Relaxed structures from a DFT study of Cl at the Σ19 (331)[1-10] symmetric tilt grain boundary in fcc Cu

They can include metastable forms and reference structures, such as a clean host or a free molecule. Learned potentials proposed many of the starting structures, and made any amorphous part.

A slab (ClCu224), relaxed in r2SCAN with the first 40 atoms held:
225
Lattice="10.1135 0 0 5.0567 11.0209 0 0 0 35.09" pbc="T T F"
Cu 2.552 3.727 16.193
Cu 5.08 3.727 16.193
Cu 7.609 3.727 16.193
Cu 10.136 3.727 16.193
Cu 6.344 9.017 16.222
Cu 8.873 9.017 16.222
Cu 11.401 9.017 16.222
Cu 13.929 9.017 16.222
Cu 5.08 7.002 16.866
Cu 7.609 7.002 16.866
Cu 10.136 7.002 16.866
Cu 12.665 7.002 16.866
Cu 1.288 1.802 16.977
Cu 3.816 1.802 16.977
Cu 6.344 1.802 16.977
Cu 8.873 1.802 16.977
Cu 3.816 5.092 17.889
Cu 6.344 5.092 17.889
Cu 8.873 5.092 17.889
Cu 11.401 5.092 17.889
Cu 6.344 10.6 18.014
Cu 8.873 10.6 18.014
Cu 11.401 10.6 18.014
Cu 13.929 10.6 18.014
Cu 3.816 7.354 18.901
Cu 6.344 7.354 18.901
Cu 8.873 7.354 18.901
Cu 11.401 7.354 18.901
Cu 2.552 1.525 19.023
Cu 5.08 1.525 19.023
Cu 7.609 1.525 19.023
Cu 10.136 1.525 19.023
Cu 3.816 3.534 19.698
Cu 6.344 3.534 19.698
Cu 8.873 3.534 19.698
Cu 11.401 3.534 19.698
Cu 5.08 9.261 19.727
Cu 7.609 9.261 19.727
Cu 10.136 9.261 19.727
Cu 12.665 9.261 19.727
Cl 11.406 5.948 4.541
Cu 10.108 5.949 6.369
Cu 12.703 5.952 6.37
Cu 1.291 0.399 6.478
Cu 3.82 0.399 6.476
Cu 6.349 0.4 6.476
Cu 8.877 0.399 6.476
Cu 5.101 5.928 6.487
Cu 7.597 5.928 6.487
Cu 3.828 3.915 7.186
Cu 6.349 3.9 7.172
Cu 8.869 3.914 7.186
Cu 11.405 3.897 7.196
Cu 5.082 9.413 7.187
Cu 7.614 9.413 7.187
Cu 10.14 9.418 7.195
Cu 12.669 9.418 7.195
Cu 2.557 1.908 7.953
Cu 5.082 1.908 7.953
Cu 7.612 1.908 7.953
Cu 10.137 1.908 7.954
Cu 3.812 7.418 7.965
Cu 6.347 7.437 7.98
Cu 8.882 7.418 7.964
Cu 11.404 7.427 7.985
Cu 2.558 5.381 8.78
Cu 5.085 5.363 8.831
Cu 7.608 5.363 8.831
Cu 10.136 5.381 8.779
Cu 6.346 10.876 8.843
Cu 8.872 10.879 8.843
Cu 11.403 10.879 8.843
Cu 13.934 10.879 8.844
Cu 3.816 3.309 9.623
Cu 6.346 3.305 9.621
Cu 8.875 3.309 9.623
Cu 11.403 3.321 9.613
Cu 5.078 8.844 9.647
Cu 7.614 8.844 9.647
Cu 10.137 8.847 9.649
Cu 12.668 8.847 9.649
Cu 6.346 6.819 10.447
Cu 11.403 6.812 10.444
Cu 2.552 1.296 10.46
Cu 5.082 1.293 10.46
Cu 7.611 1.293 10.46
Cu 10.141 1.295 10.461
Cu 3.818 6.818 10.45
Cu 8.874 6.818 10.45
Cu 2.555 4.762 11.229
Cu 5.08 4.756 11.243
Cu 7.612 4.756 11.242
Cu 10.137 4.762 11.229
Cu 6.346 10.304 11.304
Cu 8.875 10.307 11.306
Cu 11.403 10.306 11.306
Cu 13.931 10.307 11.307
Cu 1.289 2.726 12.082
Cu 3.817 2.721 12.09
Cu 6.346 2.719 12.091
Cu 8.875 2.72 12.09
Cu 5.083 8.29 12.102
Cu 7.609 8.289 12.101
Cu 10.139 8.287 12.099
Cu 12.666 8.287 12.099
Cu 3.817 6.216 12.862
Cu 6.346 6.217 12.859
Cu 8.874 6.216 12.862
Cu 11.402 6.215 12.858
Cu 2.553 0.716 12.972
Cu 5.082 0.716 12.973
Cu 7.61 0.716 12.973
Cu 10.139 0.716 12.972
Cu 2.554 4.171 13.685
Cu 5.082 4.171 13.688
Cu 7.611 4.17 13.688
Cu 10.139 4.171 13.684
Cu 8.874 9.749 13.806
Cu 11.403 9.749 13.807
Cu 13.932 9.749 13.806
Cu 6.346 9.751 13.809
Cu 5.084 7.678 14.488
Cu 7.612 7.678 14.488
Cu 10.141 7.678 14.487
Cu 12.668 7.678 14.487
Cu 1.291 2.161 14.573
Cu 3.819 2.16 14.576
Cu 6.348 2.16 14.577
Cu 8.876 2.159 14.576
Cu 3.818 5.634 15.274
Cu 6.347 5.635 15.272
Cu 8.875 5.634 15.273
Cu 11.403 5.634 15.271
Cu 2.553 0.104 15.59
Cu 5.081 0.102 15.588
Cu 7.61 0.102 15.589
Cu 10.138 0.104 15.59
Cu 5.081 5.648 20.298
Cu 7.608 5.649 20.298
Cu 10.137 5.649 20.299
Cu 12.666 5.649 20.299
Cu 1.289 0.157 20.623
Cu 3.817 0.157 20.624
Cu 6.345 0.157 20.623
Cu 8.874 0.157 20.624
Cu 3.814 7.695 21.319
Cu 6.343 7.695 21.319
Cu 8.871 7.695 21.319
Cu 11.399 7.695 21.319
Cu 2.551 2.192 21.416
Cu 5.079 2.192 21.416
Cu 7.608 2.192 21.415
Cu 10.136 2.192 21.415
Cu 3.814 4.27 22.094
Cu 6.342 4.269 22.095
Cu 8.871 4.27 22.095
Cu 11.399 4.27 22.094
Cu 5.078 9.71 22.215
Cu 7.607 9.71 22.215
Cu 10.135 9.71 22.215
Cu 12.663 9.71 22.215
Cu 5.078 6.257 22.92
Cu 7.606 6.257 22.92
Cu 10.135 6.258 22.921
Cu 12.663 6.258 22.92
Cu 1.286 0.733 23.041
Cu 3.814 0.733 23.041
Cu 6.343 0.733 23.04
Cu 8.871 0.733 23.041
Cu 2.551 2.804 23.803
Cu 5.08 2.804 23.803
Cu 7.608 2.804 23.803
Cu 10.137 2.804 23.803
Cu 3.815 8.26 23.814
Cu 6.344 8.259 23.814
Cu 8.872 8.259 23.814
Cu 11.4 8.26 23.814
Cu 3.815 4.83 24.587
Cu 6.343 4.83 24.587
Cu 8.871 4.83 24.587
Cu 11.4 4.83 24.587
Cu 5.079 10.301 24.664
Cu 7.607 10.301 24.664
Cu 10.136 10.301 24.664
Cu 12.664 10.301 24.664
Cu 5.08 6.823 25.435
Cu 7.608 6.823 25.435
Cu 10.136 6.824 25.436
Cu 12.665 6.823 25.435
Cu 1.287 1.327 25.457
Cu 3.816 1.327 25.457
Cu 6.344 1.327 25.456
Cu 8.873 1.327 25.457
Cu 2.551 3.383 26.228
Cu 5.079 3.383 26.228
Cu 7.608 3.383 26.228
Cu 10.136 3.383 26.228
Cu 6.344 8.855 26.263
Cu 8.872 8.856 26.263
Cu 11.4 8.856 26.262
Cu 13.929 8.856 26.262
Cu 3.815 5.426 27.104
Cu 6.344 5.426 27.104
Cu 8.872 5.426 27.104
Cu 11.4 5.426 27.103
Cu 5.081 10.936 27.14
Cu 7.609 10.936 27.14
Cu 10.137 10.936 27.14
Cu 12.666 10.936 27.14
Cu 1.288 1.922 27.894
Cu 3.816 1.922 27.895
Cu 6.344 1.922 27.894
Cu 8.873 1.922 27.894
Cu 5.08 7.402 27.911
Cu 7.609 7.402 27.911
Cu 10.137 7.402 27.911
Cu 12.665 7.402 27.911
Cu 2.552 3.931 28.594
Cu 5.08 3.932 28.594
Cu 7.609 3.932 28.594
Cu 10.137 3.932 28.594
Cu 6.346 9.417 28.613
Cu 8.874 9.417 28.613
Cu 11.403 9.417 28.613
Cu 13.931 9.417 28.613

A slab (ClCu223), relaxed in r2SCAN with the first 40 atoms held:
224
Lattice="10.1135 0 0 5.0567 11.0209 0 0 0 35.09" pbc="T T F"
Cu 2.552 3.727 16.193
Cu 5.08 3.727 16.193
Cu 7.609 3.727 16.193
Cu 10.136 3.727 16.193
Cu 6.344 9.017 16.222
Cu 8.873 9.017 16.222
Cu 11.401 9.017 16.222
Cu 13.929 9.017 16.222
Cu 5.08 7.002 16.866
Cu 7.609 7.002 16.866
Cu 10.136 7.002 16.866
Cu 12.665 7.002 16.866
Cu 1.288 1.802 16.977
Cu 3.816 1.802 16.977
Cu 6.344 1.802 16.977
Cu 8.873 1.802 16.977
Cu 3.816 5.092 17.889
Cu 6.344 5.092 17.889
Cu 8.873 5.092 17.889
Cu 11.401 5.092 17.889
Cu 6.344 10.6 18.014
Cu 8.873 10.6 18.014
Cu 11.401 10.6 18.014
Cu 13.929 10.6 18.014
Cu 3.816 7.354 18.901
Cu 6.344 7.354 18.901
Cu 8.873 7.354 18.901
Cu 11.401 7.354 18.901
Cu 2.552 1.525 19.023
Cu 5.08 1.525 19.023
Cu 7.609 1.525 19.023
Cu 10.136 1.525 19.023
Cu 3.816 3.534 19.698
Cu 6.344 3.534 19.698
Cu 8.873 3.534 19.698
Cu 11.401 3.534 19.698
Cu 5.08 9.261 19.727
Cu 7.609 9.261 19.727
Cu 10.136 9.261 19.727
Cu 12.665 9.261 19.727
Cl 8.798 4.796 5.017
Cu 7.544 5.994 6.406
Cu 1.293 0.387 6.478
Cu 3.819 0.392 6.477
Cu 6.347 0.394 6.481
Cu 8.874 0.388 6.48
Cu 5.054 5.942 6.495
Cu 12.698 5.938 6.511
Cu 8.899 3.876 7.102
Cu 3.816 3.904 7.175
Cu 6.32 3.913 7.208
Cu 11.437 3.901 7.214
Cu 5.083 9.408 7.19
Cu 7.617 9.401 7.189
Cu 10.138 9.418 7.209
Cu 12.658 9.405 7.189
Cu 2.559 1.893 7.959
Cu 5.081 1.905 7.956
Cu 7.607 1.9 7.961
Cu 10.144 1.898 7.955
Cu 3.807 7.442 7.992
Cu 6.355 7.417 7.968
Cu 8.876 7.422 7.994
Cu 11.388 7.417 7.987
Cu 10.138 5.384 8.742
Cu 2.538 5.369 8.829
Cu 5.085 5.366 8.843
Cu 7.625 5.374 8.788
Cu 6.344 10.87 8.844
Cu 8.872 10.877 8.848
Cu 11.405 10.88 8.849
Cu 13.931 10.871 8.844
Cu 3.817 3.307 9.628
Cu 6.351 3.309 9.622
Cu 8.877 3.336 9.555
Cu 11.397 3.313 9.618
Cu 5.086 8.838 9.65
Cu 10.137 8.847 9.652
Cu 7.606 8.851 9.658
Cu 12.664 8.851 9.659
Cu 8.878 6.809 10.439
Cu 11.398 6.813 10.447
Cu 2.55 1.295 10.461
Cu 5.082 1.293 10.463
Cu 7.616 1.297 10.463
Cu 10.136 1.297 10.458
Cu 3.818 6.815 10.452
Cu 6.349 6.817 10.456
Cu 2.554 4.756 11.244
Cu 5.084 4.753 11.249
Cu 7.611 4.757 11.228
Cu 10.137 4.758 11.223
Cu 6.344 10.309 11.31
Cu 8.874 10.307 11.31
Cu 11.402 10.308 11.31
Cu 13.934 10.307 11.307
Cu 1.287 2.724 12.084
Cu 3.818 2.717 12.096
Cu 6.347 2.72 12.087
Cu 8.876 2.73 12.063
Cu 5.08 8.29 12.105
Cu 7.612 8.287 12.101
Cu 10.138 8.287 12.098
Cu 12.668 8.287 12.1
Cu 3.819 6.216 12.864
Cu 6.346 6.215 12.863
Cu 8.874 6.214 12.853
Cu 11.401 6.214 12.858
Cu 2.551 0.716 12.972
Cu 5.082 0.715 12.977
Cu 7.612 0.718 12.973
Cu 10.137 0.719 12.975
Cu 2.554 4.17 13.688
Cu 5.082 4.168 13.691
Cu 7.611 4.169 13.683
Cu 10.138 4.171 13.683
Cu 6.346 9.75 13.808
Cu 8.875 9.749 13.809
Cu 11.405 9.749 13.806
Cu 13.93 9.753 13.81
Cu 5.083 7.679 14.49
Cu 7.612 7.677 14.486
Cu 10.14 7.677 14.486
Cu 12.668 7.677 14.488
Cu 1.29 2.162 14.574
Cu 3.819 2.158 14.58
Cu 6.349 2.16 14.575
Cu 8.876 2.165 14.569
Cu 3.818 5.634 15.274
Cu 6.347 5.633 15.272
Cu 8.875 5.634 15.269
Cu 11.403 5.634 15.272
Cu 2.552 0.103 15.588
Cu 5.083 0.102 15.588
Cu 7.609 0.104 15.591
Cu 10.138 0.104 15.59
Cu 5.08 5.649 20.299
Cu 7.609 5.649 20.298
Cu 10.137 5.649 20.299
Cu 12.666 5.648 20.298
Cu 1.288 0.157 20.624
Cu 3.817 0.157 20.623
Cu 6.346 0.157 20.625
Cu 8.873 0.157 20.624
Cu 3.814 7.695 21.319
Cu 6.343 7.695 21.319
Cu 8.871 7.695 21.319
Cu 11.399 7.695 21.319
Cu 2.551 2.192 21.416
Cu 5.08 2.192 21.416
Cu 7.608 2.192 21.415
Cu 10.136 2.192 21.416
Cu 3.814 4.269 22.095
Cu 6.343 4.269 22.095
Cu 8.871 4.269 22.095
Cu 11.399 4.27 22.095
Cu 5.078 9.71 22.215
Cu 7.607 9.71 22.215
Cu 10.135 9.71 22.215
Cu 12.663 9.71 22.215
Cu 5.078 6.257 22.92
Cu 7.607 6.257 22.92
Cu 10.135 6.258 22.921
Cu 12.663 6.257 22.92
Cu 1.286 0.733 23.041
Cu 3.814 0.733 23.04
Cu 6.343 0.733 23.041
Cu 8.871 0.733 23.042
Cu 2.551 2.803 23.804
Cu 5.08 2.804 23.804
Cu 7.608 2.803 23.803
Cu 10.136 2.803 23.804
Cu 3.815 8.259 23.814
Cu 6.344 8.26 23.815
Cu 8.872 8.259 23.815
Cu 11.4 8.259 23.815
Cu 3.815 4.83 24.587
Cu 6.343 4.83 24.587
Cu 8.871 4.83 24.587
Cu 11.4 4.83 24.587
Cu 5.079 10.301 24.665
Cu 7.608 10.301 24.665
Cu 10.136 10.301 24.664
Cu 12.664 10.301 24.664
Cu 5.08 6.823 25.436
Cu 7.608 6.823 25.436
Cu 10.136 6.823 25.436
Cu 12.665 6.823 25.435
Cu 1.287 1.327 25.457
Cu 3.816 1.327 25.457
Cu 6.344 1.327 25.457
Cu 8.872 1.327 25.458
Cu 2.55 3.382 26.228
Cu 5.079 3.383 26.228
Cu 7.607 3.382 26.228
Cu 10.136 3.383 26.229
Cu 6.344 8.855 26.263
Cu 8.872 8.855 26.263
Cu 11.4 8.855 26.263
Cu 13.929 8.855 26.263
Cu 3.815 5.426 27.104
Cu 6.343 5.426 27.104
Cu 8.872 5.425 27.104
Cu 11.4 5.426 27.104
Cu 5.08 10.936 27.141
Cu 7.609 10.936 27.141
Cu 10.137 10.936 27.141
Cu 12.665 10.936 27.141
Cu 1.287 1.921 27.895
Cu 3.816 1.922 27.894
Cu 6.344 1.922 27.894
Cu 8.873 1.922 27.895
Cu 5.08 7.402 27.911
Cu 7.608 7.402 27.911
Cu 10.137 7.402 27.911
Cu 12.665 7.402 27.911
Cu 2.552 3.931 28.594
Cu 5.08 3.931 28.594
Cu 7.608 3.931 28.594
Cu 10.137 3.931 28.595
Cu 6.346 9.417 28.614
Cu 8.874 9.417 28.614
Cu 11.402 9.417 28.613
Cu 13.931 9.416 28.614

A slab (ClCu223), relaxed in r2SCAN with the first 40 atoms held:
224
Lattice="10.1135 0 0 5.0567 11.0209 0 0 0 35.09" pbc="T T F"
Cu 2.552 3.727 16.193
Cu 5.08 3.727 16.193
Cu 7.609 3.727 16.193
Cu 10.136 3.727 16.193
Cu 6.344 9.017 16.222
Cu 8.873 9.017 16.222
Cu 11.401 9.017 16.222
Cu 13.929 9.017 16.222
Cu 5.08 7.002 16.866
Cu 7.609 7.002 16.866
Cu 10.136 7.002 16.866
Cu 12.665 7.002 16.866
Cu 1.288 1.802 16.977
Cu 3.816 1.802 16.977
Cu 6.344 1.802 16.977
Cu 8.873 1.802 16.977
Cu 3.816 5.092 17.889
Cu 6.344 5.092 17.889
Cu 8.873 5.092 17.889
Cu 11.401 5.092 17.889
Cu 6.344 10.6 18.014
Cu 8.873 10.6 18.014
Cu 11.401 10.6 18.014
Cu 13.929 10.6 18.014
Cu 3.816 7.354 18.901
Cu 6.344 7.354 18.901
Cu 8.873 7.354 18.901
Cu 11.401 7.354 18.901
Cu 2.552 1.525 19.023
Cu 5.08 1.525 19.023
Cu 7.609 1.525 19.023
Cu 10.136 1.525 19.023
Cu 3.816 3.534 19.698
Cu 6.344 3.534 19.698
Cu 8.873 3.534 19.698
Cu 11.401 3.534 19.698
Cu 5.08 9.261 19.727
Cu 7.609 9.261 19.727
Cu 10.136 9.261 19.727
Cu 12.665 9.261 19.727
Cu 1.292 0.395 6.474
Cu 3.82 0.4 6.475
Cu 6.348 0.4 6.475
Cu 8.875 0.395 6.474
Cu 5.084 5.932 6.483
Cu 7.566 5.93 6.506
Cu 12.716 5.931 6.506
Cu 3.822 3.905 7.175
Cu 6.346 3.905 7.175
Cu 8.867 3.916 7.199
Cu 11.414 3.917 7.201
Cu 5.084 9.416 7.185
Cu 7.619 9.411 7.185
Cu 10.141 9.424 7.202
Cu 12.662 9.41 7.185
Cu 2.555 1.906 7.95
Cu 7.611 1.906 7.95
Cu 10.139 1.915 7.941
Cu 5.083 1.912 7.951
Cu 3.818 7.438 7.982
Cu 6.348 7.438 7.981
Cu 8.883 7.419 7.97
Cu 11.395 7.418 7.969
Cu 10.139 5.394 8.727
Cu 2.54 5.368 8.826
Cu 5.082 5.362 8.841
Cu 7.624 5.367 8.825
Cu 6.345 10.879 8.84
Cu 8.873 10.883 8.844
Cu 11.405 10.884 8.844
Cu 13.932 10.878 8.839
Cu 3.817 3.307 9.624
Cu 6.346 3.308 9.624
Cu 8.879 3.316 9.616
Cu 11.397 3.316 9.616
Cu 10.138 8.848 9.643
Cu 12.665 8.851 9.65
Cu 5.082 8.848 9.65
Cu 7.611 8.851 9.65
Cu 8.879 6.815 10.437
Cu 11.398 6.815 10.438
Cu 2.551 1.297 10.458
Cu 5.082 1.294 10.461
Cu 7.613 1.297 10.458
Cu 10.138 1.297 10.454
Cu 3.816 6.819 10.451
Cu 6.348 6.819 10.451
Cu 2.554 4.757 11.24
Cu 7.609 4.757 11.239
Cu 10.138 4.764 11.22
Cu 5.081 4.754 11.251
Cu 6.345 10.308 11.305
Cu 8.874 10.308 11.306
Cu 11.402 10.307 11.305
Cu 13.931 10.308 11.305
Cu 1.288 2.725 12.085
Cu 3.818 2.719 12.092
Cu 6.345 2.718 12.092
Cu 8.875 2.725 12.085
Cu 5.081 8.289 12.102
Cu 7.611 8.289 12.099
Cu 10.138 8.287 12.094
Cu 12.665 8.289 12.099
Cu 3.817 6.217 12.863
Cu 6.345 6.218 12.862
Cu 8.874 6.217 12.855
Cu 11.401 6.216 12.854
Cu 2.552 0.716 12.971
Cu 5.081 0.715 12.974
Cu 7.611 0.716 12.97
Cu 10.138 0.717 12.97
Cu 2.554 4.171 13.687
Cu 5.082 4.169 13.693
Cu 7.61 4.171 13.687
Cu 10.138 4.173 13.682
Cu 8.875 9.75 13.807
Cu 11.402 9.749 13.806
Cu 6.346 9.751 13.807
Cu 13.93 9.751 13.807
Cu 5.083 7.679 14.489
Cu 7.612 7.678 14.487
Cu 10.14 7.678 14.485
Cu 12.668 7.678 14.487
Cu 1.29 2.161 14.573
Cu 3.819 2.158 14.577
Cu 6.348 2.158 14.577
Cu 8.876 2.161 14.574
Cu 3.818 5.635 15.273
Cu 6.347 5.635 15.273
Cu 8.875 5.635 15.27
Cu 11.403 5.634 15.27
Cu 2.553 0.103 15.588
Cu 5.081 0.102 15.59
Cu 7.609 0.103 15.587
Cu 10.137 0.104 15.588
Cu 5.081 5.648 20.297
Cu 7.608 5.649 20.298
Cu 10.138 5.649 20.298
Cu 12.665 5.649 20.298
Cu 1.288 0.159 20.627
Cu 3.816 0.157 20.622
Cu 6.345 0.157 20.621
Cu 8.874 0.157 20.623
Cu 3.814 7.694 21.32
Cu 6.342 7.696 21.318
Cu 8.871 7.694 21.32
Cu 11.399 7.694 21.32
Cu 2.551 2.193 21.42
Cu 5.079 2.192 21.416
Cu 7.608 2.192 21.416
Cu 10.136 2.194 21.42
Cu 3.813 4.269 22.091
Cu 6.342 4.269 22.095
Cu 8.871 4.27 22.091
Cu 11.399 4.268 22.095
Cu 5.079 9.71 22.215
Cu 7.606 9.71 22.215
Cu 10.135 9.711 22.214
Cu 12.663 9.711 22.214
Cu 5.079 6.257 22.918
Cu 7.606 6.257 22.918
Cu 10.136 6.255 22.923
Cu 12.662 6.255 22.922
Cu 1.286 0.739 23.046
Cu 3.813 0.734 23.038
Cu 6.343 0.733 23.038
Cu 8.871 0.734 23.039
Cu 2.552 2.808 23.817
Cu 5.077 2.804 23.803
Cu 7.61 2.804 23.803
Cu 10.135 2.808 23.817
Cu 3.814 8.259 23.813
Cu 6.343 8.257 23.814
Cu 8.872 8.259 23.813
Cu 11.4 8.258 23.813
Cu 3.814 4.827 24.583
Cu 6.343 4.829 24.586
Cu 8.871 4.827 24.583
Cu 11.4 4.822 24.59
Cu 5.08 10.304 24.661
Cu 7.605 10.304 24.661
Cu 10.135 10.302 24.662
Cu 12.665 10.301 24.662
Cu 5.075 6.818 25.434
Cu 7.611 6.819 25.434
Cu 10.134 6.821 25.434
Cu 12.665 6.821 25.434
Cu 1.286 1.341 25.461
Cu 3.814 1.33 25.452
Cu 6.344 1.326 25.453
Cu 8.873 1.33 25.452
Cu 5.08 3.383 26.224
Cu 7.605 3.383 26.224
Cu 2.553 3.398 26.277
Cu 10.132 3.398 26.277
Cu 6.343 8.853 26.258
Cu 8.869 8.857 26.258
Cu 11.4 8.856 26.259
Cu 13.931 8.857 26.258
Cu 3.807 5.41 27.107
Cu 6.343 5.43 27.093
Cu 8.878 5.41 27.108
Cu 11.4 5.419 27.088
Cu 5.077 10.933 27.135
Cu 7.61 10.934 27.135
Cu 10.135 10.934 27.136
Cu 12.666 10.934 27.136
Cu 1.286 1.911 27.869
Cu 3.821 1.928 27.878
Cu 6.343 1.912 27.89
Cu 8.866 1.928 27.878
Cu 5.077 7.398 27.904
Cu 7.61 7.398 27.904
Cu 10.136 7.403 27.897
Cu 12.665 7.402 27.897
Cu 5.095 3.928 28.584
Cu 7.593 3.928 28.584
Cu 6.345 9.414 28.607
Cu 8.873 9.414 28.61
Cu 11.402 9.415 28.61
Cu 13.93 9.413 28.61
Cu 2.58 3.952 28.704
Cu 10.107 3.951 28.704
Cl 11.4 3.997 30.537
